Relaxed structures from a DFT study of Li on Zn's site next to interstitial H in InGaZnO4 (P2/m)

They can include metastable forms and reference structures, such as a clean host or a free molecule. Learned potentials proposed many of the starting structures, and made any amorphous part.

A periodic cell (Ga24HIn24LiO96Zn23, charge +1, net moment 1 μB), relaxed in HSEsol:
169
Lattice="-9.4319 3.2695 -8.5301 -1.9852 -9.8084 8.5301 -7.6937 6.5389 8.5301" pbc="T T T"
O -11.355 4.873 -5.395
O -8.558 3.26 -5.282
In -10.429 -0.014 -4.185
In -7.578 1.646 -4.245
In -10.418 3.282 -4.21
O -6.602 0.005 -3.273
O -12.322 3.287 -3.251
O -9.479 -1.653 -3.142
O -9.475 1.642 -3.13
Zn -12.35 -0.016 -1.273
Zn -6.64 0.003 -1.304
Zn -12.33 3.248 -1.283
Zn -6.64 3.27 -1.305
Zn -12.342 6.54 -1.318
Ga -9.486 -1.63 -1.205
Ga -9.472 1.63 -1.195
Ga -3.783 1.634 -1.242
Ga -9.481 4.909 -1.22
Ga -15.151 8.256 -1.236
O -10.399 -3.26 -1.017
O -10.389 0.001 -1.046
O -4.676 -0.01 -1.031
O -10.379 3.271 -1.023
O -7.649 -1.626 -0.913
O -13.363 1.627 -0.917
O -7.636 1.633 -0.912
O -13.335 4.891 -0.911
O -3.655 -1.63 0.824
O -15.218 4.959 0.842
O -15.217 8.132 0.838
O -9.48 -4.911 0.918
O -9.477 -1.626 0.915
O -1.056 -0.065 0.94
O -9.466 1.625 0.906
O -3.768 1.627 0.911
O -9.474 4.903 0.928
O -12.448 -3.291 1.027
O -6.731 -3.258 1.026
O -12.437 -0.01 1.023
O -6.721 0.002 1.046
O -12.453 3.268 1.027
O -6.732 3.265 1.029
O -12.457 6.545 1.009
Ga -7.642 -4.894 1.216
Ga -13.35 -1.65 1.216
Ga -7.641 -1.628 1.223
Ga -13.348 1.623 1.224
Ga -7.633 1.636 1.236
Ga -13.355 4.912 1.201
Zn -10.498 -6.54 1.285
Zn -10.488 -3.268 1.293
Zn -4.765 -3.238 1.283
Zn -10.481 0.003 1.338
Zn -4.751 -0.021 1.283
Zn -10.482 3.26 1.289
Ga -1.904 -1.659 1.388
Zn -16.222 6.544 1.384
O -7.644 -4.897 3.143
O -13.348 -1.636 3.148
O -13.351 1.63 3.15
O -13.388 4.907 3.119
O -7.635 4.911 3.135
O -13.39 8.182 3.126
O -7.65 -1.628 3.151
O -1.931 -1.636 3.234
O -7.659 1.656 3.175
O -10.545 6.567 3.228
O -10.524 -3.259 3.262
O -4.808 -3.23 3.255
O -10.513 0.027 3.298
O -4.809 -0.01 3.262
O -16.22 3.284 3.251
O -10.518 3.256 3.259
O -4.836 3.268 3.28
O -16.25 6.545 3.299
In -9.563 4.93 4.148
In -9.556 -4.896 4.242
In -3.85 -4.894 4.23
In -12.407 -3.268 4.248
In -6.71 0.002 4.244
In -3.846 1.635 4.24
In -12.419 3.269 4.24
In -12.428 6.548 4.228
In -6.708 -6.532 4.253
In -6.703 -3.265 4.254
In -15.26 -1.638 4.252
In -9.558 -1.623 4.275
In -3.866 -1.631 4.329
In -12.406 0.003 4.273
In -15.267 1.636 4.255
In -9.553 1.669 4.349
In -6.735 3.286 4.272
In -15.266 4.901 4.287
O -2.878 -6.527 5.24
O -14.295 -3.278 5.248
O -8.594 -6.526 5.253
O -8.588 -3.267 5.254
O -2.899 -3.281 5.284
O -14.302 -0.002 5.254
O -8.576 0.01 5.274
O -14.295 3.266 5.258
O -8.608 3.36 5.343
O -11.5 4.911 5.323
O -5.774 -8.175 5.36
O -11.46 -4.893 5.38
O -5.756 -4.897 5.364
O -11.473 -1.636 5.382
O -5.776 -1.627 5.386
O -17.18 1.648 5.364
O -5.774 1.644 5.39
O -11.477 1.651 5.39
H -9.301 4.355 6.451
Zn -2.922 -6.537 7.206
Zn -8.626 -3.271 7.219
Zn -14.32 0.025 7.221
Zn -8.64 0.006 7.237
Zn -14.34 3.276 7.226
Zn -8.617 6.566 7.203
Ga -5.762 -4.915 7.295
Ga -5.765 -1.664 7.316
Ga -11.468 -1.626 7.31
Ga -5.712 1.54 7.284
Ga -11.461 1.639 7.319
Ga -17.177 1.667 7.291
O -9.607 4.817 7.283
Ga -11.5 4.893 7.252
O -6.62 3.256 7.44
O -6.667 -6.545 7.492
O -12.375 -3.269 7.511
O -6.668 -3.288 7.507
O -18.086 0.035 7.496
O -12.377 0.008 7.506
O -6.668 -0.031 7.521
Li -8.593 3.091 7.515
O -12.384 3.275 7.507
O -3.934 -8.179 7.6
O -9.635 -4.906 7.62
O -3.934 -4.919 7.625
O -15.323 -1.62 7.606
O -9.633 -1.641 7.613
O -15.35 1.646 7.612
O -9.655 1.599 7.663
O -11.459 -1.622 9.432
O -5.754 -4.915 9.454
O -5.749 -1.641 9.452
O -14.447 0.003 9.55
O -11.482 1.653 9.471
O -8.71 3.302 9.518
O -8.717 -3.268 9.554
O -8.713 -0.004 9.579
Ga -3.92 -8.194 9.735
Ga -9.617 -4.904 9.729
Ga -15.341 -1.633 9.734
Ga -9.624 -1.635 9.739
Ga -9.636 1.633 9.715
Zn -6.761 -6.546 9.835
Zn -12.473 -3.257 9.788
Zn -6.762 -3.281 9.829
Zn -12.48 0.007 9.817
Zn -6.762 -0.002 9.817
O -9.636 -1.63 11.669
O -9.618 1.669 11.663
O -6.809 -3.277 11.803
O -12.522 0.007 11.786
In -8.695 -3.255 12.781
In -11.549 -1.62 12.778
In -8.691 0.009 12.755
O -10.586 -3.265 13.76
O -7.759 -4.91 13.928

A periodic cell (Ga24HIn24LiO96Zn23), relaxed in HSEsol:
169
Lattice="-9.4319 3.2695 -8.5301 -1.9852 -9.8084 8.5301 -7.6937 6.5389 8.5301" pbc="T T T"
O -11.361 4.876 -5.391
O -8.569 3.28 -5.269
In -7.579 1.639 -4.289
In -10.418 -0.017 -4.224
In -10.422 3.283 -4.201
O -6.611 0.003 -3.285
O -12.322 3.287 -3.245
O -9.475 -1.649 -3.148
O -9.474 1.634 -3.139
Zn -12.349 -0.013 -1.282
Zn -6.645 0.002 -1.321
Zn -12.351 3.268 -1.275
Zn -6.643 3.265 -1.307
Zn -12.357 6.542 -1.307
Ga -9.485 -1.637 -1.217
Ga -9.473 1.628 -1.207
Ga -3.78 1.633 -1.233
Ga -9.483 4.91 -1.215
Ga -15.201 8.153 -1.213
O -10.394 -3.271 -1.019
O -10.387 -0.003 -1.038
O -4.681 -0.01 -1.031
O -10.381 3.269 -1.029
O -7.649 -1.628 -0.908
O -13.362 1.625 -0.924
O -7.639 1.628 -0.915
O -13.355 4.904 -0.906
O -3.662 -1.629 0.824
O -9.478 -4.905 0.919
O -9.477 -1.629 0.917
O -9.463 1.625 0.906
O -3.77 1.631 0.907
O -15.182 4.889 0.937
O -9.471 4.902 0.925
O -15.184 8.186 0.931
O -12.45 -3.292 1.027
O -6.731 -3.258 1.031
O -1.061 -0.065 0.95
O -12.44 -0.011 1.023
O -6.723 0.004 1.049
O -12.443 3.259 1.016
O -6.731 3.264 1.013
O -12.451 6.543 1.025
Ga -7.64 -4.897 1.216
Ga -13.352 -1.649 1.217
Ga -7.641 -1.627 1.222
Ga -13.348 1.624 1.222
Ga -7.632 1.638 1.245
Ga -13.35 4.902 1.211
Zn -10.495 -6.54 1.291
Zn -10.487 -3.268 1.295
Zn -4.764 -3.241 1.283
Zn -10.481 0.003 1.329
Zn -4.754 -0.02 1.285
Zn -10.481 3.256 1.285
Zn -16.191 6.536 1.266
Ga -1.906 -1.665 1.386
O -7.644 -4.897 3.147
O -13.353 -1.636 3.147
O -13.355 1.629 3.148
O -13.355 4.903 3.137
O -7.629 4.902 3.137
O -13.355 8.185 3.146
O -7.649 -1.625 3.152
O -1.94 -1.628 3.236
O -7.656 1.664 3.179
O -10.533 3.255 3.248
O -10.537 6.565 3.234
O -10.526 -3.258 3.265
O -4.806 -3.234 3.256
O -10.518 0.025 3.291
O -4.803 -0.02 3.257
O -16.232 3.262 3.267
O -4.843 3.268 3.286
O -16.25 6.544 3.256
In -9.562 4.923 4.146
In -3.845 -4.896 4.234
In -12.419 3.269 4.249
In -15.266 4.905 4.24
In -12.421 6.545 4.241
In -6.705 -6.533 4.266
In -9.557 -4.896 4.251
In -12.413 -3.267 4.251
In -6.703 -3.262 4.253
In -15.271 -1.638 4.263
In -9.558 -1.62 4.274
In -3.864 -1.631 4.333
In -12.41 0.003 4.271
In -6.705 0.01 4.252
In -15.268 1.633 4.268
In -3.857 1.635 4.253
In -9.557 1.673 4.337
In -6.735 3.284 4.344
O -8.599 -6.534 5.25
O -2.88 -6.531 5.251
O -14.293 -3.276 5.253
O -8.588 -3.266 5.255
O -2.886 -3.283 5.277
O -14.299 -0.003 5.26
O -8.582 0.01 5.269
O -14.302 3.273 5.255
O -8.649 3.362 5.321
O -11.497 4.91 5.334
O -5.763 -8.177 5.371
O -11.465 -4.887 5.386
O -5.755 -4.894 5.366
O -11.473 -1.635 5.38
O -5.777 -1.629 5.385
O -17.184 1.637 5.377
O -11.482 1.646 5.389
O -5.76 1.625 5.377
H -9.309 4.331 6.464
Zn -2.919 -6.544 7.217
Zn -8.625 -3.268 7.223
Zn -14.337 0.003 7.23
Zn -8.629 0.013 7.238
Zn -14.344 3.273 7.219
Zn -8.605 6.55 7.207
Ga -5.763 -4.908 7.299
Ga -11.469 -1.625 7.31
Ga -5.769 -1.636 7.319
Ga -17.181 1.634 7.304
Ga -11.457 1.636 7.319
Ga -5.759 1.638 7.312
O -9.607 4.812 7.29
Ga -11.497 4.891 7.259
O -6.666 -6.542 7.484
O -12.378 -3.266 7.514
O -6.667 -3.277 7.503
O -18.082 -0.002 7.508
O -12.381 0.005 7.504
O -6.664 0 7.514
Li -8.506 3.079 7.494
O -12.387 3.271 7.507
O -6.626 3.257 7.526
O -3.928 -8.188 7.607
O -9.635 -4.905 7.616
O -3.932 -4.918 7.624
O -15.345 -1.63 7.616
O -9.633 -1.637 7.611
O -15.349 1.642 7.616
O -9.651 1.603 7.659
O -5.756 -4.918 9.448
O -11.456 -1.623 9.437
O -5.748 -1.647 9.443
O -11.481 1.65 9.47
O -8.732 3.296 9.547
O -8.718 -3.269 9.551
O -14.432 0.008 9.553
O -8.714 -0.006 9.581
Ga -3.921 -8.199 9.74
Ga -9.615 -4.907 9.74
Ga -15.336 -1.628 9.743
Ga -9.622 -1.634 9.745
Ga -9.632 1.637 9.711
Zn -12.475 -3.258 9.793
Zn -6.761 -3.279 9.829
Zn -12.474 0.007 9.824
Zn -6.76 -0.01 9.827
Zn -6.766 -6.545 9.851
O -9.633 -1.636 11.675
O -9.625 1.651 11.668
O -6.802 -3.27 11.797
O -12.517 0.005 11.794
In -8.689 -3.266 12.789
In -11.544 -1.626 12.785
In -8.691 0.001 12.772
O -10.583 -3.267 13.763
O -7.745 -4.89 13.915
